Relaxed structures from a DFT study of the aqueous cleavage of the Si-N bond of Si(NH2)3-NH2 (a cluster model of silicon nitride) by acetic acid; 3 further explicit waters

They can include metastable forms and fragments. Learned potentials proposed many of the starting structures.

The reactants' complex (2 C, 18 H, 4 N, 5 O and 1 Si atoms, singlet), relaxed in B3LYP-D4 in a continuum of water:
30
pbc="F F F"
N -1.077 1.277 0.003
Si 0.413 1.788 0.7
N 0.042 2.826 1.976
N 1.69 2.43 -0.219
N 1.128 0.183 1.215
O 0.881 -1.422 -0.981
C 1.249 -0.873 -2.078
C 0.495 -1.281 -3.332
O 2.164 -0.018 -2.145
O -1.434 -2.698 -0.581
O -2.411 -0.906 1.301
O -0.513 -1.038 3.243
H -1.756 2.017 -0.184
H -1.012 0.683 -0.826
H 0.752 3.38 2.449
H -0.808 2.735 2.527
H 1.632 3.388 -0.558
H 2.121 1.82 -0.918
H 2.095 0.278 1.542
H 1.135 -0.498 0.401
H -2.025 -0.076 0.927
H 0.974 -0.89 -4.239
H 0.415 -2.377 -3.39
H -0.531 -0.883 -3.268
H -0.576 -2.241 -0.81
H -1.947 -2.698 -1.402
H -1.269 -1.083 2.6
H -2.139 -1.591 0.644
H -0.274 -1.96 3.418
H 0.587 -0.272 1.984

The products' complex (2 C, 18 H, 4 N, 5 O and 1 Si atoms, singlet), relaxed in B3LYP-D4 in a continuum of water:
30
pbc="F F F"
N -0.828 2.393 -0.657
Si -0.191 1.276 0.833
N -1.051 -0.1 0.179
N -0.843 2.394 1.965
N -0.874 -3.194 -3.133
O 0.371 0.218 2.262
C 1.472 -0.428 2.499
C 1.449 -1.275 3.744
O 2.478 -0.362 1.771
O 0.07 1.172 -3.208
O 0.569 -1.153 -1.898
O 1.351 1.514 0.232
H -1.846 2.504 -0.687
H -0.434 3.337 -0.603
H -1.259 -0.852 0.833
H -1.876 0.074 -0.393
H -0.533 2.007 -1.572
H -1.481 3.141 1.71
H -0.36 -3.607 -3.916
H -1.763 -2.86 -3.514
H -0.881 2.179 2.956
H 2.41 -1.779 3.898
H 0.644 -2.022 3.659
H 1.214 -0.64 4.613
H 0.314 0.3 -2.797
H 0.912 1.566 -3.48
H 0.043 -1.888 -2.327
H 0.025 -0.856 -1.122
H -1.102 -3.963 -2.498
H 1.998 0.903 0.651

An intermediate (2 C, 18 H, 4 N, 5 O and 1 Si atoms, singlet), relaxed in B3LYP-D4 in a continuum of water:
30
pbc="F F F"
N -0.396 -2.554 0.553
Si -0.161 -0.851 0.424
N -1.208 0.184 -0.54
N 1.108 -0.037 1.326
N -1.363 -0.584 2
O -0.245 -1.701 -2.689
C 0.856 -1.411 -2.205
C 2.127 -1.452 -3.017
O 1.031 -1.04 -0.966
O -1.653 2.321 2.539
O 0.749 2.735 1.285
O -0.185 2.627 -1.341
H -0.05 -3.196 -0.152
H -1.118 -2.98 1.127
H -1.359 -0.189 -1.478
H -1.5 0.419 2.223
H 2.052 -0.195 0.975
H 1.118 -0.176 2.335
H -1.003 -1.029 2.85
H -2.295 -0.98 1.843
H -0.529 1.725 -1.061
H 1.93 -1.78 -4.045
H 2.585 -0.451 -3.026
H 2.846 -2.135 -2.537
H -2.353 2.677 1.972
H -2.12 0.421 -0.151
H 0.929 1.751 1.301
H -0.807 2.562 2.08
H 0.525 2.438 -1.973
H 0.489 2.884 0.348

An intermediate (2 C, 18 H, 4 N, 5 O and 1 Si atoms, singlet), relaxed in B3LYP-D4 in a continuum of water:
30
pbc="F F F"
N 1.569 1.889 1.012
Si 0.383 0.777 0.441
N -0.63 1.007 2.15
N -1.05 1.326 -0.415
N 0.483 -0.955 0.742
O 3.087 -0.544 -0.725
C 2.343 0.036 -1.525
C 2.668 0.14 -2.995
O 1.217 0.603 -1.191
O -0.933 -2.588 -0.989
O -2.953 -0.71 -0.614
O -3.056 -0.701 2.121
H 2.431 2.061 0.504
H 1.627 2.211 1.973
H -1.48 0.416 2.186
H -0.935 1.974 2.298
H -1.627 2.023 0.055
H -0.884 1.641 -1.369
H 0.236 -1.281 1.676
H 1.406 -1.33 0.518
H -0.065 0.758 2.968
H 2.703 1.2 -3.289
H 1.864 -0.334 -3.58
H 3.627 -0.343 -3.224
H -0.418 -2.003 -0.352
H -1.011 -3.442 -0.538
H -2.392 -1.493 -0.814
H -2.283 0.034 -0.592
H -2.847 -1.592 2.437
H -3.08 -0.78 1.132

A reactant or product on its own (8 H, 4 N and 1 Si atoms, singlet), relaxed in B3LYP-D4 in a continuum of water:
13
pbc="F F F"
N -1.198 -1.166 0.421
Si 0 -0.001 -0.001
N 0.064 1.573 0.702
N -0.334 0.322 -1.661
N 1.466 -0.73 0.536
H -1.166 -1.616 1.333
H -2.162 -1.032 0.125
H -0.646 2.262 0.464
H 0.356 1.682 1.67
H -0.529 -0.448 -2.296
H 0.169 1.063 -2.143
H 2.333 -0.197 0.517
H 1.647 -1.711 0.333

A reactant or product on its own (2 C, 9 H, 3 N, 2 O and 1 Si atoms, singlet), relaxed in B3LYP-D4 in a continuum of water:
17
pbc="F F F"
C -1.818 -1.382 -1.798
C -1.144 -0.247 -1.082
O -1.396 0.935 -1.274
O -0.231 -0.647 -0.201
Si 0.754 0.369 0.784
N 1.646 -0.845 1.568
N 1.673 1.458 -0.15
N -0.169 1.282 1.882
H -2.31 -2.035 -1.06
H -2.554 -1.005 -2.516
H -1.059 -1.989 -2.315
H 1.875 -1.717 1.097
H 2.349 -0.6 2.262
H 2.459 1.106 -0.694
H 1.227 2.238 -0.628
H -0.88 0.834 2.456
H -0.422 2.244 1.669
